Relaxed point defects in Sr8AsBi3Te2 (C2)

Each is one defect in a periodic cell, named by the atoms that it adds and removes. Nearby atoms may have rearranged, and its site needn't be the most stable one. Unless it was free, the lattice is the bulk crystal's, which may come from another functional.

One Te vacancy (As5Bi15Sr40Te9), relaxed in r2SCAN+rVV10:
69
Lattice="0 9.988 0 -6.9977 -14.9821 14.0286 14.0201 14.9821 7.0254" pbc="T T T"
As 0.007 3.634 0.011
Sr -0.717 0.74 1.785
Sr 2.657 3.219 1.752
Bi -0.903 7.487 2.596
Bi 3.518 6.302 3.522
Sr 8.67 14.221 4.401
Bi 7.925 17.478 4.444
Bi 0.95 2.492 4.463
Sr 1.75 9.254 4.457
Sr 7.782 10.747 5.234
Sr 0.743 5.768 5.26
Sr 4.366 13.165 5.327
Te -2.63 -5.012 6.137
Te 11.391 14.963 6.165
Sr -1.711 1.729 6.269
Sr 5.273 6.768 6.272
Sr 12.315 21.709 6.285
As 0.002 -1.341 7.024
As 7.012 13.588 7.015
Sr 1.678 1.742 7.792
Sr 8.719 16.719 7.764
Te 2.624 4.981 7.903
Te 9.651 9.967 7.89
Sr -4.356 -6.762 8.746
Sr 6.228 10.721 8.7
Sr -0.741 -4.238 8.78
Sr 2.629 8.217 8.78
Sr 9.667 13.204 8.761
Sr -1.661 -0.761 9.648
Bi -0.939 2.498 9.606
Sr 5.362 4.216 9.637
Bi 6.07 7.494 9.576
Sr 12.372 19.211 9.655
Bi -3.505 -3.696 10.521
Bi 3.509 1.287 10.52
Bi 10.517 16.28 10.527
Sr -5.35 -10.752 11.41
Sr 1.666 4.233 11.399
Sr 8.658 9.239 11.392
Bi 7.926 12.484 11.442
Bi 0.917 -2.5 11.467
Sr -2.65 -6.763 12.302
Sr 0.74 0.761 12.278
Sr 7.75 5.752 12.268
Sr 4.363 8.216 12.299
Sr 11.375 13.212 12.304
Te -2.626 -0.017 13.172
Te 4.388 4.976 13.159
Sr -1.713 -3.257 13.287
Sr 5.307 1.729 13.286
As 0.023 3.627 14.021
As 7.015 8.636 14.026
Sr -5.284 -8.257 14.783
Sr 1.717 -3.267 14.779
Sr 8.724 11.722 14.777
Te -4.359 -5.012 14.903
Te 2.635 -0.025 14.912
Te 9.643 14.966 14.903
Sr -0.721 0.733 15.801
Sr 2.669 3.216 15.769
Sr 6.29 5.747 15.79
Sr -1.61 -5.778 16.614
Bi -0.92 -2.519 16.632
Bi 6.095 2.492 16.619
Sr 5.368 9.223 16.659
Bi 3.532 6.289 17.537
Bi 7.944 7.487 18.474
Sr 4.378 3.22 19.323
Sr 7.754 10.741 19.3
